Relaxed structures from a DFT study of Mo(CH2CHCH2)2 adsorbed on Mo(110)

They can include metastable forms and reference structures, such as a clean host or a free molecule. Learned potentials proposed many of the starting structures, and made any amorphous part.

A slab (C6H10Mo65), relaxed in rev-vdW-DF2 with the first 32 atoms held:
81
Lattice="10.9074 0 0 -3.6358 10.2836 0 0 0 25" pbc="T T F"
Mo 0 0 6
Mo 2.727 0 6
Mo 5.454 0 6
Mo 8.181 0 6
Mo -0.909 2.571 6
Mo 1.818 2.571 6
Mo 4.545 2.571 6
Mo 7.272 2.571 6
Mo -1.818 5.142 6
Mo 0.909 5.142 6
Mo 3.636 5.142 6
Mo 6.363 5.142 6
Mo -2.727 7.713 6
Mo 0 7.713 6
Mo 2.727 7.713 6
Mo 5.454 7.713 6
Mo 0.909 1.285 8.226
Mo 3.636 1.285 8.226
Mo 6.363 1.285 8.226
Mo 9.089 1.285 8.226
Mo 0 3.856 8.226
Mo 2.727 3.856 8.226
Mo 5.454 3.856 8.226
Mo 8.181 3.856 8.226
Mo -0.909 6.427 8.226
Mo 1.818 6.427 8.226
Mo 4.545 6.427 8.226
Mo 7.272 6.427 8.226
Mo -1.818 8.998 8.226
Mo 0.909 8.998 8.226
Mo 3.636 8.998 8.226
Mo 6.363 8.998 8.226
Mo 0.016 0.025 10.433
Mo 3.62 5.117 10.433
Mo 2.724 0.007 10.463
Mo 8.204 0.012 10.46
Mo -0.899 2.571 10.46
Mo 1.818 2.571 10.472
Mo 4.534 2.57 10.46
Mo 7.271 2.571 10.475
Mo 0.911 5.135 10.463
Mo 6.34 5.13 10.46
Mo 9.083 5.147 10.488
Mo -2.723 7.738 10.46
Mo 0 7.713 10.474
Mo 2.723 7.687 10.46
Mo 5.454 7.713 10.452
Mo 1.824 10.279 10.488
Mo 0.893 1.267 12.593
Mo 3.634 1.293 12.616
Mo 6.306 1.311 12.618
Mo 9.086 1.263 12.639
Mo 0.002 3.85 12.616
Mo 8.237 3.829 12.617
Mo 2.743 3.876 12.593
Mo 5.459 3.879 12.64
Mo -0.875 6.381 12.625
Mo 1.828 6.432 12.632
Mo 4.542 6.433 12.643
Mo -1.827 8.995 12.629
Mo 0.874 9.043 12.624
Mo 6.365 8.992 12.643
Mo 7.301 6.408 12.747
Mo 3.607 9.017 12.746
C 7.313 0.266 14.497
C 7.222 4.868 14.491
C -2.204 6.921 14.53
Mo 5.453 7.711 14.484
C 2.201 8.493 14.524
H 6.419 0.898 14.786
H 8.113 4.234 14.782
H -1.323 6.269 14.807
H 1.317 9.141 14.803
H 8.231 0.712 14.931
H 6.302 4.423 14.924
C 7.383 6.308 14.865
C 3.518 9.109 14.865
H 2.078 7.487 14.968
H -2.079 7.925 14.976
H 6.85 6.674 15.796
H 4.05 8.741 15.796

A slab (C6H10Mo65), relaxed in rev-vdW-DF2 with the first 32 atoms held:
81
Lattice="10.9074 0 0 -3.6358 10.2836 0 0 0 25" pbc="T T F"
Mo 0 0 6
Mo 2.727 0 6
Mo 5.454 0 6
Mo 8.181 0 6
Mo -0.909 2.571 6
Mo 1.818 2.571 6
Mo 4.545 2.571 6
Mo 7.272 2.571 6
Mo -1.818 5.142 6
Mo 0.909 5.142 6
Mo 3.636 5.142 6
Mo 6.363 5.142 6
Mo -2.727 7.713 6
Mo 0 7.713 6
Mo 2.727 7.713 6
Mo 5.454 7.713 6
Mo 0.909 1.285 8.226
Mo 3.636 1.285 8.226
Mo 6.363 1.285 8.226
Mo 9.089 1.285 8.226
Mo 0 3.856 8.226
Mo 2.727 3.856 8.226
Mo 5.454 3.856 8.226
Mo 8.181 3.856 8.226
Mo -0.909 6.427 8.226
Mo 1.818 6.427 8.226
Mo 4.545 6.427 8.226
Mo 7.272 6.427 8.226
Mo -1.818 8.998 8.226
Mo 0.909 8.998 8.226
Mo 3.636 8.998 8.226
Mo 6.363 8.998 8.226
Mo 1.788 2.551 10.424
Mo 5.46 7.73 10.446
Mo 8.172 7.717 10.441
Mo 5.461 0.001 10.46
Mo 8.182 0.001 10.469
Mo 4.532 2.577 10.475
Mo 7.264 2.582 10.471
Mo 9.996 2.563 10.457
Mo -1.803 5.129 10.469
Mo 0.93 5.137 10.461
Mo 6.362 5.144 10.476
Mo 3.644 5.152 10.472
Mo 0.017 7.715 10.461
Mo 2.747 7.72 10.454
Mo -0.904 10.282 10.464
Mo 7.266 10.279 10.459
Mo 3.654 1.231 12.612
Mo 0.896 1.27 12.583
Mo 6.352 1.294 12.589
Mo 9.083 1.273 12.585
Mo 8.216 3.896 12.629
Mo -0.98 6.506 12.575
Mo 7.279 6.462 12.591
Mo -1.835 9.022 12.613
Mo 0.929 8.983 12.595
Mo 3.626 8.984 12.612
Mo 6.359 8.979 12.599
Mo -0.008 3.84 12.705
Mo 2.701 3.751 12.652
Mo 5.489 3.896 12.74
Mo 4.524 6.445 12.654
Mo 1.806 6.408 12.752
C 0.005 5.574 14.476
Mo 3.413 4.904 14.579
H -0.77 6.416 14.589
H 6.208 3.356 14.661
C -0.622 4.275 14.778
C 1.348 6.039 14.925
H 9.237 4.356 15.109
C 5.433 4.014 15.169
H -0.06 3.555 15.391
H 1.34 7.032 15.399
H 4.224 2.247 15.582
H 5.918 4.857 15.677
H 1.746 5.306 15.7
C 4.419 3.283 15.879
C 3.519 3.942 16.723
H 2.685 3.395 17.165
H 3.824 4.856 17.247
